Relaxed structures: Pnma PtSi(101) on C2/m CuAl(11-2)

5 cells of PtSi(101) on 3 of CuAl(11-2), with [10-1] along [132]; the film is strained by +4.9% and +4.5% in the plane and −3.8% along its normal. The learned potential PET-MAD placed the film on the substrate, for up to three pairs of terminations. DFT then relaxed up to 6 Å on each side of the interface, with the rest of the substrate held and the rest of the film rigid, and the same atoms of each slab alone.

The interface (75 Al, 75 Cu, 60 Pt and 60 Si atoms), relaxed in r2SCAN+rVV10:
270
Lattice="0.0101 8.5358 0 -18.9067 0 0 0 0 38.4" pbc="T T F"
Cu -12.747 2.553 7.633
Cu -6.445 2.553 7.633
Cu -0.143 2.553 7.633
Cu -17.077 1.187 8.017
Cu -10.775 1.187 8.017
Cu -4.473 1.187 8.017
Al -16.986 3.657 8.172
Al -10.684 3.657 8.172
Al -4.382 3.657 8.172
Al -17.658 7.318 8.32
Al -11.356 7.318 8.32
Al -5.054 7.318 8.32
Al -15.187 8.312 8.377
Al -8.885 8.312 8.377
Al -2.582 8.312 8.377
Cu -15.728 5.827 8.462
Cu -9.426 5.827 8.462
Cu -3.124 5.827 8.462
Cu -14.913 2.217 8.727
Cu -8.611 2.217 8.727
Cu -2.309 2.217 8.727
Al -13.698 4.437 8.735
Al -7.396 4.437 8.735
Al -1.094 4.437 8.735
Al -12.805 0.803 9.284
Al -6.503 0.803 9.284
Al -0.201 0.803 9.284
Cu -13.581 6.84 9.312
Cu -7.279 6.84 9.312
Cu -0.977 6.84 9.312
Cu -17.873 5.375 9.797
Cu -11.571 5.375 9.797
Cu -5.268 5.375 9.797
Cu -15.801 4.062 10.378
Cu -9.499 4.062 10.378
Cu -3.197 4.062 10.378
Al -16.551 1.536 10.467
Al -10.249 1.536 10.467
Al -3.946 1.536 10.467
Al -15.824 6.561 10.795
Al -9.521 6.561 10.795
Al -3.219 6.561 10.795
Cu -14.459 0.136 10.943
Cu -8.156 0.136 10.943
Cu -1.854 0.136 10.943
Al -14 2.659 11.037
Al -7.698 2.659 11.037
Al -1.395 2.659 11.037
Cu -13.605 5.136 11.255
Cu -7.303 5.136 11.255
Cu -1.001 5.136 11.255
Al -18.529 7.273 11.345
Al -12.227 7.273 11.345
Al -5.925 7.273 11.345
Al -17.77 3.747 11.747
Al -11.468 3.747 11.747
Al -5.166 3.747 11.747
Cu -18.573 1.229 11.818
Cu -12.271 1.229 11.818
Cu -5.969 1.229 11.818
Cu -16.518 8.36 12.361
Cu -10.216 8.36 12.361
Cu -3.914 8.36 12.361
Al -15.268 4.455 12.912
Al -8.966 4.455 12.912
Al -2.664 4.455 12.912
Cu -14.486 6.973 12.885
Cu -8.183 6.973 12.885
Cu -1.881 6.973 12.885
Al -14.5 0.922 13.301
Al -8.198 0.922 13.301
Al -1.896 0.922 13.301
Cu -13.142 3.048 13.425
Cu -6.839 3.048 13.425
Cu -0.537 3.048 13.425
Al -12.711 5.558 13.588
Al -6.409 5.558 13.588
Al -0.107 5.558 13.588
Cu -18.583 8.068 13.751
Cu -12.281 8.068 13.751
Cu -5.978 8.068 13.751
Al -17.234 1.658 13.874
Al -10.932 1.658 13.874
Al -4.63 1.658 13.874
Al -3.832 6.656 14.235
Cu -17.235 4.125 14.331
Cu -4.635 4.143 14.289
Cu -10.933 4.152 14.341
Al -16.44 6.634 14.283
Al -10.158 6.638 14.297
Cu -2.596 2.747 14.818
Cu -15.195 2.743 14.878
Cu -8.932 2.745 14.861
Cu -13.164 1.347 15.397
Cu -6.861 1.334 15.393
Cu -0.618 1.322 15.408
Al -7.678 7.418 15.402
Al -1.384 7.371 15.444
Al -13.964 7.414 15.461
Al -6.942 3.845 15.755
Al -0.57 3.781 15.841
Cu -5.539 6.066 15.822
Al -13.135 3.793 15.946
Cu -18.147 5.936 15.928
Cu -11.825 5.992 16.032
Al -17.739 8.424 16.124
Al -5.044 8.477 16.096
Cu -4.699 2.447 16.19
Al -11.385 8.499 16.205
Cu -17.3 2.35 16.339
Cu -10.974 2.438 16.36
Al -3.248 4.548 16.356
Al -15.952 4.461 16.506
Al -9.628 4.522 16.55
Al -8.779 1.175 16.846
Cu -15.964 6.97 16.789
Cu -9.611 7.031 16.833
Al -15.094 1.13 16.888
Al -2.644 1.097 16.853
Cu -3.366 7.027 16.854
Cu -13.9 5.731 17.34
Cu -7.547 5.734 17.253
Cu -1.289 5.651 17.309
Cu -5.449 4.373 17.572
Cu -18.239 4.232 17.922
Al -6.204 1.391 17.965
Al -0.139 1.653 17.983
Cu -11.744 4.438 18.108
Al -12.497 1.656 18.169
Cu -16.913 0.353 18.371
Al -18.125 6.709 18.419
Al -5.57 6.733 18.385
Cu -10.37 0.404 18.474
Al -11.946 6.999 18.502
Al -4.022 2.781 18.615
Al -1.787 7.605 18.626
Al -7.405 3.779 18.721
Cu -3.531 5.339 18.733
Al -14.013 3.789 18.798
Al -8.239 7.582 18.837
Al -16.689 2.728 18.925
Cu -16.067 5.221 18.853
Cu -9.479 5.36 18.931
Al -14.951 7.488 18.936
Cu -4.177 0.204 18.975
Al -10.043 2.861 19.029
Cu -14.631 1.328 19.343
Cu -8.135 1.411 19.327
Cu -2.112 1.524 19.373
Al -1.452 4.354 19.448
Pt -18.839 2.654 20.379
Pt -12.076 3.079 20.479
Pt -10.262 7.333 20.607
Pt -6.367 7.771 20.578
Si -11.834 5.528 20.746
Pt -17.224 7.45 20.685
Pt -13.282 7.491 20.742
Si -4.206 6.301 20.799
Pt -15.268 3.394 20.91
Pt -3.714 3.631 20.882
Si -8.116 5.985 20.884
Si -0.489 6.245 20.873
Pt -8.052 3.475 21.005
Si -15.256 5.91 20.965
Pt -2.362 7.93 20.959
Si -0.171 0.536 21.386
Si -11.646 0.802 21.41
Si -15.333 0.768 21.52
Si -3.911 1.246 21.471
Si -7.799 1.091 21.631
Si -10.105 2.977 22.144
Si -1.708 3.136 22.147
Si -5.867 3.315 22.107
Si -17.272 2.931 22.166
Si -13.519 2.841 22.36
Si -17.362 6.552 22.927
Si -9.863 6.577 22.916
Si -6.048 6.839 22.858
Pt -9.702 0.533 22.995
Pt -5.779 0.738 22.988
Si -13.49 6.504 23.004
Si -2.263 6.705 23.013
Pt -17.191 0.514 23.122
Pt -13.44 0.493 23.145
Pt -11.692 4.76 23.108
Pt -0.449 5.044 23.107
Pt -4.314 5.194 23.122
Pt -1.987 0.826 23.226
Pt -15.522 4.955 23.178
Pt -7.863 5.151 23.175
Pt -17.407 3.127 24.543
Pt -6.065 3.146 24.539
Pt -9.853 3.061 24.573
Pt -2.279 3.193 24.608
Pt -11.541 7.426 24.641
Pt -7.754 7.567 24.64
Si -7.892 1.487 24.724
Si -4.083 1.516 24.725
Pt -13.632 3.087 24.653
Pt -15.319 7.412 24.682
Pt -3.962 7.53 24.68
Pt -0.187 7.465 24.692
Si -15.454 1.413 24.754
Si -11.648 1.397 24.755
Si -0.238 1.454 24.759
Si -15.353 4.954 25.479
Si -11.572 4.954 25.479
Si -7.791 4.954 25.479
Si -4.009 4.954 25.479
Si -0.228 4.954 25.479
Si -17.241 7.159 26.142
Si -13.46 7.159 26.142
Si -9.678 7.159 26.142
Si -5.897 7.159 26.142
Si -2.116 7.159 26.142
Si -17.243 2.144 26.914
Si -13.462 2.144 26.914
Si -9.681 2.144 26.914
Si -5.899 2.144 26.914
Si -2.118 2.144 26.914
Pt -15.355 0.47 27.045
Pt -11.574 0.47 27.045
Pt -7.792 0.47 27.045
Pt -4.011 0.47 27.045
Pt -0.23 0.47 27.045
Pt -17.245 4.649 26.976
Pt -13.464 4.649 26.976
Pt -9.682 4.649 26.976
Pt -5.901 4.649 26.976
Pt -2.12 4.649 26.976
Pt -15.353 2.964 28.513
Pt -11.572 2.964 28.513
Pt -7.79 2.964 28.513
Pt -4.009 2.964 28.513
Pt -0.228 2.964 28.513
Pt -17.245 7.08 28.465
Pt -13.464 7.08 28.465
Pt -9.683 7.08 28.465
Pt -5.901 7.08 28.465
Pt -2.12 7.08 28.465
Si -15.352 5.517 28.647
Si -11.571 5.517 28.647
Si -7.789 5.517 28.647
Si -4.008 5.517 28.647
Si -0.226 5.517 28.647
Si -15.352 0.643 29.436
Si -11.571 0.643 29.436
Si -7.789 0.643 29.436
Si -4.008 0.643 29.436
Si -0.227 0.643 29.436
Si -17.241 2.735 30.247
Si -13.459 2.735 30.247
Si -9.678 2.735 30.247
Si -5.896 2.735 30.247
Si -2.115 2.735 30.247
Pt -17.245 0.244 30.694
Pt -13.464 0.244 30.694
Pt -9.682 0.244 30.694
Pt -5.901 0.244 30.694
Pt -2.12 0.244 30.694
Pt -15.369 4.665 30.789
Pt -11.588 4.665 30.789
Pt -7.806 4.665 30.789
Pt -4.025 4.665 30.789
Pt -0.243 4.665 30.789
Si -17.253 6.201 30.855
Si -13.472 6.201 30.855
Si -9.69 6.201 30.855
Si -5.909 6.201 30.855
Si -2.128 6.201 30.855

The strained slab of Pnma PtSi(101) alone (60 Pt and 60 Si atoms), relaxed in r2SCAN+rVV10:
120
Lattice="0.0101 8.5358 0 -18.9067 0 0 0 0 24" pbc="T T F"
Si -15.853 5.92 6.952
Si -12.071 5.92 6.952
Si -8.29 5.92 6.952
Si -4.509 5.92 6.952
Si -0.728 5.921 6.952
Pt -17.82 7.421 7.016
Pt -14.039 7.421 7.016
Pt -10.258 7.421 7.016
Pt -6.476 7.421 7.016
Pt -2.696 7.42 7.016
Pt -15.552 3.411 7.15
Pt -11.771 3.411 7.15
Pt -7.99 3.411 7.15
Pt -4.208 3.411 7.151
Pt -0.427 3.411 7.151
Si -15.342 0.949 7.602
Si -11.561 0.949 7.602
Si -7.779 0.949 7.602
Si -3.998 0.949 7.602
Si -0.216 0.949 7.603
Si -17.436 2.972 8.393
Si -13.655 2.973 8.393
Si -9.874 2.973 8.393
Si -6.093 2.973 8.393
Si -2.311 2.972 8.393
Si -17.305 6.675 9.158
Si -13.524 6.675 9.158
Si -9.743 6.675 9.158
Si -5.961 6.675 9.158
Si -2.18 6.675 9.158
Pt -17.142 0.626 9.264
Pt -13.361 0.626 9.264
Pt -9.58 0.626 9.264
Pt -5.799 0.626 9.264
Pt -2.017 0.626 9.264
Pt -15.426 5.109 9.37
Pt -11.645 5.109 9.37
Pt -7.863 5.109 9.37
Pt -4.082 5.109 9.37
Pt -0.301 5.109 9.37
Pt -17.449 3.16 10.785
Pt -13.667 3.159 10.785
Pt -9.886 3.159 10.785
Pt -6.105 3.159 10.785
Pt -2.323 3.16 10.785
Si -15.481 1.502 10.93
Si -11.699 1.502 10.93
Si -7.918 1.502 10.93
Si -4.137 1.502 10.93
Si -0.355 1.502 10.93
Pt -15.308 7.545 10.875
Pt -11.527 7.545 10.875
Pt -7.746 7.545 10.875
Pt -3.964 7.546 10.876
Pt -0.183 7.546 10.876
Si -15.34 4.998 11.677
Si -11.559 4.998 11.677
Si -7.778 4.998 11.677
Si -3.996 4.998 11.677
Si -0.215 4.998 11.677
Si -17.228 7.203 12.339
Si -13.447 7.203 12.339
Si -9.666 7.203 12.339
Si -5.884 7.203 12.339
Si -2.103 7.203 12.339
Si -17.23 2.189 13.112
Si -13.449 2.189 13.112
Si -9.668 2.189 13.112
Si -5.887 2.189 13.112
Si -2.105 2.189 13.112
Pt -15.342 0.515 13.243
Pt -11.561 0.515 13.243
Pt -7.779 0.515 13.243
Pt -3.998 0.515 13.243
Pt -0.217 0.515 13.243
Pt -17.232 4.693 13.174
Pt -13.451 4.693 13.174
Pt -9.67 4.693 13.174
Pt -5.888 4.693 13.174
Pt -2.107 4.693 13.174
Pt -15.34 3.009 14.711
Pt -11.559 3.009 14.711
Pt -7.777 3.009 14.711
Pt -3.996 3.009 14.711
Pt -0.215 3.009 14.711
Pt -17.232 7.124 14.663
Pt -13.451 7.124 14.663
Pt -9.67 7.124 14.663
Pt -5.888 7.124 14.663
Pt -2.107 7.124 14.663
Si -15.339 5.561 14.845
Si -11.558 5.561 14.845
Si -7.776 5.561 14.845
Si -3.995 5.561 14.845
Si -0.214 5.561 14.845
Si -15.339 0.688 15.634
Si -11.558 0.688 15.634
Si -7.776 0.688 15.634
Si -3.995 0.688 15.634
Si -0.214 0.688 15.634
Si -17.228 2.779 16.445
Si -13.446 2.779 16.445
Si -9.665 2.779 16.445
Si -5.884 2.779 16.445
Si -2.102 2.779 16.445
Pt -17.232 0.288 16.892
Pt -13.451 0.288 16.892
Pt -9.669 0.288 16.892
Pt -5.888 0.288 16.892
Pt -2.107 0.288 16.892
Pt -15.356 4.709 16.987
Pt -11.575 4.709 16.987
Pt -7.793 4.709 16.987
Pt -4.012 4.709 16.987
Pt -0.231 4.709 16.987
Si -17.24 6.246 17.053
Si -13.459 6.246 17.053
Si -9.677 6.246 17.053
Si -5.896 6.246 17.053
Si -2.115 6.246 17.053

The interface (75 Al, 75 Cu, 60 Pt and 60 Si atoms), relaxed in r2SCAN+rVV10:
270
Lattice="0.0101 8.5358 0 -18.9067 0 0 0 0 35.84" pbc="T T F"
Al -15.178 8.333 6.535
Al -8.875 8.333 6.535
Al -2.573 8.333 6.535
Cu -15.708 5.82 6.649
Cu -9.406 5.82 6.649
Cu -3.103 5.82 6.649
Al -17.629 7.46 6.735
Al -11.327 7.46 6.735
Al -5.025 7.46 6.735
Al -17.376 3.224 6.943
Al -11.073 3.224 6.943
Al -4.771 3.224 6.943
Cu -15.048 2.219 7.042
Cu -8.746 2.219 7.042
Cu -2.444 2.219 7.042
Al -13.641 4.297 7.033
Al -7.338 4.297 7.033
Al -1.036 4.297 7.033
Al -12.864 1.057 7.343
Al -6.562 1.057 7.343
Al -0.26 1.057 7.343
Cu -13.582 6.798 7.508
Cu -7.28 6.798 7.508
Cu -0.977 6.798 7.508
Cu -17.873 5.372 8
Cu -11.571 5.372 8
Cu -5.269 5.372 8
Al -16.686 1.096 8.474
Al -10.383 1.096 8.474
Al -4.081 1.096 8.474
Cu -15.761 4.152 8.583
Cu -9.459 4.152 8.583
Cu -3.157 4.152 8.583
Al -15.816 6.616 8.974
Al -9.514 6.616 8.974
Al -3.212 6.616 8.974
Cu -14.424 0.145 9.117
Cu -8.121 0.145 9.117
Cu -1.819 0.145 9.117
Al -14.087 2.637 9.32
Al -7.785 2.637 9.32
Al -1.483 2.637 9.32
Cu -13.593 5.143 9.505
Cu -7.291 5.143 9.505
Cu -0.989 5.143 9.505
Al -18.534 7.294 9.541
Al -12.232 7.294 9.541
Al -5.93 7.294 9.541
Al -17.757 3.696 9.927
Al -11.455 3.696 9.927
Al -5.153 3.696 9.927
Cu -18.586 1.233 10.026
Cu -12.284 1.233 10.026
Cu -5.982 1.233 10.026
Cu -16.518 8.354 10.607
Cu -10.216 8.354 10.607
Cu -3.913 8.354 10.607
Al -15.281 4.461 11.138
Al -8.979 4.461 11.138
Al -2.677 4.461 11.138
Cu -14.48 6.976 11.095
Cu -8.178 6.976 11.095
Cu -1.876 6.976 11.095
Al -14.5 0.922 11.512
Al -8.198 0.922 11.512
Al -1.896 0.922 11.512
Cu -13.142 3.048 11.636
Cu -6.839 3.048 11.636
Cu -0.537 3.048 11.636
Al -12.711 5.558 11.799
Al -6.409 5.558 11.799
Al -0.107 5.558 11.799
Cu -18.583 8.068 11.961
Cu -12.281 8.068 11.961
Cu -5.978 8.068 11.961
Al -17.234 1.658 12.085
Al -10.932 1.658 12.085
Al -4.63 1.658 12.085
Cu -17.239 4.144 12.502
Cu -10.937 4.144 12.502
Cu -4.635 4.144 12.502
Al -16.456 6.661 12.474
Al -10.154 6.661 12.474
Al -3.852 6.661 12.474
Cu -2.598 2.751 13.05
Cu -15.201 2.749 13.091
Cu -8.925 2.74 13.075
Cu -13.156 1.321 13.59
Cu -0.539 1.34 13.56
Cu -6.872 1.361 13.568
Al -13.963 7.317 13.648
Al -1.348 7.374 13.642
Al -7.642 7.348 13.682
Al -0.607 3.816 14.049
Al -6.929 3.851 13.965
Al -13.171 3.827 14.055
Cu -18.128 5.938 14.156
Cu -11.805 5.911 14.202
Cu -5.52 6.003 14.158
Al -17.682 8.435 14.339
Al -5.074 8.49 14.298
Cu -10.947 2.385 14.499
Cu -4.641 2.413 14.453
Cu -17.274 2.451 14.459
Al -3.319 4.575 14.583
Al -11.508 8.354 14.552
Al -15.876 4.548 14.662
Al -9.61 4.486 14.727
Al -8.863 0.973 14.93
Al -15.19 0.997 14.972
Al -2.513 1.097 14.951
Cu -3.328 7.103 15.033
Cu -9.608 6.93 15.095
Cu -15.902 7.014 15.086
Cu -1.32 5.686 15.533
Cu -13.835 5.705 15.649
Cu -7.532 5.659 15.614
Cu -5.55 4.189 15.885
Al -12.728 1.823 16.032
Al -6.278 1.589 16.108
Al -0.025 1.677 16.06
Cu -18.186 4.225 16.103
Cu -11.813 4.158 16.149
Cu -5.845 7.373 16.387
Al -18.258 6.659 16.596
Cu -10.346 0.15 16.674
Cu -16.823 0.155 16.707
Cu -4.138 0.594 16.679
Cu -3.492 5.47 16.868
Al -11.696 6.45 16.947
Cu -16.086 5.315 16.977
Al -16.566 2.774 17.09
Al -7.667 3.634 17.115
Cu -9.579 5.139 17.149
Al -2.01 7.58 17.081
Al -3.946 3.078 17.198
Cu -8.241 1.258 17.328
Cu -14.661 1.361 17.334
Al -10.292 2.642 17.32
Cu -1.965 1.651 17.383
Al -1.432 4.077 17.442
Al -8.188 7.332 17.365
Al -13.891 3.961 17.476
Al -14.663 7.305 17.545
Cu -12.514 0.005 17.602
Al -5.849 5.47 17.926
Cu -0.058 0.009 18.03
Cu -4.231 7.341 18.236
Cu -17.105 6.892 18.782
Pt -11.597 4.553 18.964
Pt -6.24 0.507 19.058
Pt -16.978 1.211 19.097
Pt -10.018 0.807 19.217
Si -0.274 2.242 19.238
Cu -9.776 6.562 19.173
Si -4.141 1.875 19.381
Si -7.894 2.259 19.425
Pt -7.708 4.776 19.404
Pt -3.812 4.789 19.406
Pt -0.052 4.811 19.409
Pt -15.102 5.152 19.409
Pt -2.287 0.299 19.464
Si -11.869 2.238 19.52
Si -15.207 2.686 19.465
Pt -13.799 0.757 19.617
Si -11.764 7.596 19.713
Si -0.224 7.199 20.022
Si -7.592 7.222 20.079
Si -15.196 7.418 20.284
Si -3.731 7.044 20.4
Si -9.733 4.814 20.793
Si -5.784 4.928 20.801
Si -1.92 4.96 20.84
Si -17.069 5.17 20.826
Si -13.159 5.285 20.751
Si -5.97 1.426 21.357
Si -17.214 1.668 21.449
Si -9.74 1.533 21.493
Si -2.141 1.496 21.529
Pt -4.184 3.06 21.648
Pt -9.429 7.649 21.635
Pt -17.154 7.724 21.61
Si -13.479 1.742 21.738
Pt -7.943 3.15 21.719
Pt -0.366 3.132 21.704
Pt -11.637 3.415 21.695
Pt -13.173 7.62 21.716
Pt -5.677 7.553 21.695
Pt -15.437 3.418 21.769
Pt -1.823 7.493 21.831
Pt -7.6 0.734 23.227
Pt -11.406 0.815 23.222
Pt -17.244 5.141 23.197
Pt -9.729 5.137 23.161
Pt -5.975 5.066 23.175
Pt -2.167 5.052 23.21
Pt -13.473 5.186 23.178
Pt -3.822 0.731 23.264
Pt -15.205 0.773 23.26
Pt -0.067 0.773 23.254
Si -15.319 6.806 23.321
Si -11.472 6.82 23.33
Si -7.777 6.769 23.287
Si -3.989 6.727 23.368
Si -0.11 6.761 23.385
Si -15.23 3.282 24.061
Si -11.448 3.282 24.061
Si -7.667 3.282 24.061
Si -3.886 3.282 24.061
Si -0.104 3.282 24.061
Si -17.123 1.077 24.724
Si -13.342 1.077 24.724
Si -9.561 1.077 24.724
Si -5.779 1.077 24.724
Si -1.998 1.077 24.724
Si -17.121 6.091 25.497
Si -13.34 6.091 25.497
Si -9.558 6.091 25.497
Si -5.777 6.091 25.497
Si -1.996 6.091 25.497
Pt -17.119 3.587 25.559
Pt -13.338 3.587 25.559
Pt -9.557 3.587 25.559
Pt -5.775 3.587 25.559
Pt -1.994 3.587 25.559
Pt -15.228 7.766 25.627
Pt -11.447 7.766 25.627
Pt -7.665 7.766 25.627
Pt -3.884 7.766 25.627
Pt -0.103 7.766 25.627
Pt -17.119 1.156 27.047
Pt -13.338 1.156 27.047
Pt -9.556 1.156 27.047
Pt -5.775 1.156 27.047
Pt -1.994 1.156 27.047
Pt -15.23 5.271 27.096
Pt -11.449 5.271 27.096
Pt -7.667 5.271 27.096
Pt -3.886 5.271 27.096
Pt -0.105 5.271 27.096
Si -15.231 2.719 27.23
Si -11.45 2.719 27.23
Si -7.668 2.719 27.23
Si -3.887 2.719 27.23
Si -0.106 2.719 27.23
Si -15.231 7.593 28.019
Si -11.45 7.593 28.019
Si -7.668 7.593 28.019
Si -3.887 7.593 28.019
Si -0.106 7.593 28.019
Si -17.124 5.501 28.829
Si -13.343 5.501 28.829
Si -9.561 5.501 28.829
Si -5.78 5.501 28.829
Si -1.999 5.501 28.829
Pt -17.119 7.992 29.276
Pt -13.338 7.992 29.276
Pt -9.557 7.992 29.276
Pt -5.775 7.992 29.276
Pt -1.994 7.992 29.276
Si -17.111 2.034 29.438
Si -13.33 2.034 29.438
Si -9.549 2.034 29.438
Si -5.767 2.034 29.438
Si -1.986 2.034 29.438
Pt -15.214 3.571 29.371
Pt -11.433 3.571 29.371
Pt -7.652 3.571 29.371
Pt -3.87 3.571 29.371
Pt -0.089 3.571 29.371
